Relaxed structures: Sr2CaP4

One point defect at a time was put into Sr2CaP4: Ca vacancy; Ca interstitial. The perfect cell has 28 atoms. Its lattice was held, and the atoms relaxed.

Sr2CaP4 (Cc), relaxed in r2SCAN (VASP):
{"group": "Cc", "cell": {"a": 5.653, "b": 17.38, "c": 7.67, "beta": 111.63}, "sites": [["Ca", "4a", 0.1127, 0.375, 0], ["P", "4a", 0.027, 0.4516, 0.3072], ["P", "4a", 0.0364, 0.1259, 0.3412], ["P", "4a", 0.1953, 0.1241, 0.6588], ["P", "4a", 0.2198, 0.2016, 0.1927], ["Sr", "4a", 0.1222, 0.0436, 0.9956], ["Sr", "4a", 0.1266, 0.2936, 0.5044]]}

Sr2CaP4 (Cc), relaxed in PBEsol (VASP):
{"group": "Cc", "cell": {"a": 5.593, "b": 17.11, "c": 7.578, "beta": 111.66}, "sites": [["Ca", "4a", 0.1112, 0.375, 0], ["P", "4a", 0.0303, 0.4534, 0.3104], ["P", "4a", 0.0348, 0.1259, 0.3388], ["P", "4a", 0.1961, 0.1242, 0.6612], ["P", "4a", 0.2199, 0.2034, 0.1896], ["Sr", "4a", 0.1217, 0.0436, 0.9956], ["Sr", "4a", 0.1261, 0.2936, 0.5045]]}

Sr2CaP4 (Cc), relaxed in LDA (SIESTA):
{"group": "Cc", "cell": {"a": 5.548, "b": 16.91, "c": 7.514, "beta": 111.66}, "sites": [["Ca", "4a", 0.1114, 0.375, 0], ["P", "4a", 0.0327, 0.1256, 0.3374], ["P", "4a", 0.033, 0.4549, 0.3125], ["P", "4a", 0.1954, 0.1245, 0.6626], ["P", "4a", 0.2205, 0.2048, 0.1875], ["Sr", "4a", 0.1215, 0.0439, 0.9957], ["Sr", "4a", 0.1257, 0.294, 0.5043]]}

A neutral Ca vacancy in Sr2CaP4 (Cc), 28-atom cell, relaxed in r2SCAN (VASP):
27
Lattice="7.13 0 2.8266 0 8.6899 -2.8266 -7.13 0 8.4798" pbc="T T T"
P 6.003 8.612 -0.01
Sr -0.067 2.845 0.115
P 1.437 5.549 0.061
Sr 3.487 1.359 1.425
P -2.254 7.298 1.447
Sr 3.602 7.283 1.401
P 2.488 4.307 1.515
P 4.739 4.25 1.481
Sr 0.061 5.83 2.777
P -1.128 8.619 2.78
P -1.425 3.154 2.884
Sr -3.544 1.399 4.25
P 2.265 1.395 4.297
P -2.498 4.351 4.335
Ca 3.553 4.405 4.32
P -4.738 4.463 4.294
Sr -3.546 7.323 4.262
P 1.131 0.092 5.618
Sr -0.032 2.926 5.633
P 1.333 5.723 5.658
P -4.959 1.368 7.009
P -2.178 7.311 7.018
Ca -3.545 4.294 7.153
P -6.013 0.05 8.462
Ca -0.01 0.015 8.483
P -1.342 2.959 8.498
Sr 0.05 5.789 8.612

A neutral Ca vacancy in Sr2CaP4 (Cc), 28-atom cell, relaxed in PBEsol (VASP):
27
Lattice="7.0429 0 2.7966 0 8.555 -2.7966 -7.0429 0 8.3897" pbc="T T T"
P 5.911 8.476 -0.014
Sr -0.068 2.807 0.121
P 1.396 5.502 0.055
Sr 3.456 1.334 1.401
P -2.241 7.152 1.415
Sr 3.551 7.168 1.387
P 2.434 4.235 1.504
P 4.691 4.189 1.474
P -1.126 8.492 2.746
P -1.389 3.06 2.848
Sr 0.054 5.731 2.764
Sr -3.507 1.385 4.205
P 2.258 1.416 4.233
Sr -3.506 7.212 4.21
P -2.44 4.299 4.293
Ca 3.507 4.327 4.288
P -4.691 4.384 4.26
P 1.133 0.088 5.55
Sr -0.032 2.886 5.585
P 1.299 5.67 5.599
P -4.889 1.387 6.926
P -2.162 7.148 6.93
Ca -3.5 4.234 7.089
P -5.929 0.049 8.373
Ca -0.006 0.006 8.398
P -1.302 2.884 8.408
Sr 0.054 5.694 8.523

A neutral Ca vacancy in Sr2CaP4 (Cc), 28-atom cell, relaxed in LDA (SIESTA):
27
Lattice="6.983 0 2.7738 0 8.4549 -2.7738 -6.983 0 8.3214" pbc="T T T"
P 1.373 5.47 0.044
P 5.851 8.387 0.001
Sr -0.063 2.786 0.115
Sr 3.432 1.312 1.392
P -2.233 7.043 1.395
Sr 3.521 7.092 1.382
P 4.658 4.147 1.467
P 2.4 4.183 1.494
Sr 0.046 5.656 2.743
P -1.123 8.407 2.73
P -1.37 2.986 2.813
Sr -3.484 1.358 4.18
P 2.254 1.43 4.193
P -4.658 4.331 4.23
Ca 3.473 4.266 4.249
Sr -3.475 7.139 4.18
P -2.408 4.245 4.258
P 1.135 0.072 5.507
Sr -0.03 2.855 5.539
P 1.28 5.631 5.543
P -4.841 1.397 6.864
P -2.15 7.038 6.868
Ca -3.467 4.193 7.029
P -5.87 0.041 8.324
Ca -0.006 0.005 8.33
P -1.279 2.825 8.33
Sr 0.052 5.621 8.453

A neutral Ca interstitial in Sr2CaP4 (Cc), 28-atom cell, relaxed in r2SCAN (VASP):
29
Lattice="7.13 0 2.8266 0 8.6899 -2.8266 -7.13 0 8.4798" pbc="T T T"
P 1.6 6.004 -0.328
Ca 0.087 8.381 0.027
P 5.97 8.681 0.014
Sr -0.268 2.595 0.817
P 2.048 4.402 1.178
Sr 3.579 1.588 1.329
Sr 3.624 7.226 1.419
P -2.246 7.33 1.4
P 5.52 4.187 1.603
Sr -0.03 5.776 2.762
P -1.162 8.664 2.82
P -1.681 3.265 3.067
P 2.147 1.327 4.115
Ca 3.453 4.335 4.06
Sr -3.661 1.37 4.197
Sr -3.558 7.206 4.235
P -2.746 4.35 4.605
P 1.356 5.695 5.508
P 1.106 0.01 5.599
Sr -0.058 2.882 5.559
P -5.997 8.68 5.679
Ca -5.947 3.584 6.741
P -4.824 1.15 7.049
P 2.216 4.316 7.025
P -2.235 7.466 7.043
Ca -3.079 4.665 7.55
Sr 0.008 5.962 8.26
P -1.197 2.794 8.373
Ca -0.003 0.03 8.49

A neutral Ca interstitial in Sr2CaP4 (Cc), 28-atom cell, relaxed in PBEsol (VASP):
29
Lattice="7.0429 0 2.7966 0 8.555 -2.7966 -7.0429 0 8.3897" pbc="T T T"
P 1.327 5.589 -0.143
Ca 0.006 8.454 0.089
Sr -0.212 2.794 0.374
P 2.363 4.279 1.327
Sr 3.479 1.475 1.385
P -2.196 7.157 1.397
Sr 3.523 7.157 1.415
P 4.839 4.306 1.489
Sr 0.026 5.651 2.746
P 1.127 8.533 2.824
P 5.834 0.054 2.875
P -1.434 2.946 2.889
P -1.152 8.521 2.853
Sr -3.552 1.327 4.185
P 2.161 1.342 4.168
Ca 3.48 4.288 4.212
Sr -3.48 7.105 4.198
P -2.455 4.278 4.294
P 1.293 5.666 5.498
Sr -0.036 2.843 5.554
P -5.974 8.533 5.704
Ca -0.008 8.538 5.657
Ca -5.759 3.437 6.369
P 2.33 4.312 6.908
P -4.76 1.135 7.033
P -2.249 7.323 6.969
Ca -3.115 4.607 7.183
Sr -0.069 5.87 8.272
P -1.241 2.872 8.401

A neutral Ca interstitial in Sr2CaP4 (Cc), 28-atom cell, relaxed in LDA (SIESTA):
29
Lattice="6.983 0 2.7738 0 8.4549 -2.7738 -6.983 0 8.3214" pbc="T T T"
P 1.348 5.714 -0.209
Ca 0.008 8.309 0.081
Sr -0.167 2.691 0.52
P 2.177 4.273 1.284
Sr 3.461 1.535 1.389
Sr 3.53 6.996 1.408
P -2.244 7.067 1.389
P 5.24 4.187 1.483
Sr -0.034 5.578 2.719
P 5.789 0.042 2.849
P -1.166 8.425 2.817
P 1.115 8.413 2.806
P -1.486 2.941 2.904
P 2.178 1.29 4.118
Ca 3.44 4.232 4.109
Sr -3.56 1.318 4.167
Sr -3.473 7.031 4.182
P -2.495 4.236 4.352
P 1.305 5.614 5.394
Sr -0.014 2.803 5.471
P -5.884 8.437 5.641
Ca -5.829 3.477 6.413
P 2.254 4.235 6.864
P -2.267 7.259 6.91
P -4.699 1.182 6.962
Ca -3.107 4.497 7.262
Sr -0.038 5.815 8.094
P -1.234 2.698 8.199
Ca -0.001 0.002 8.373
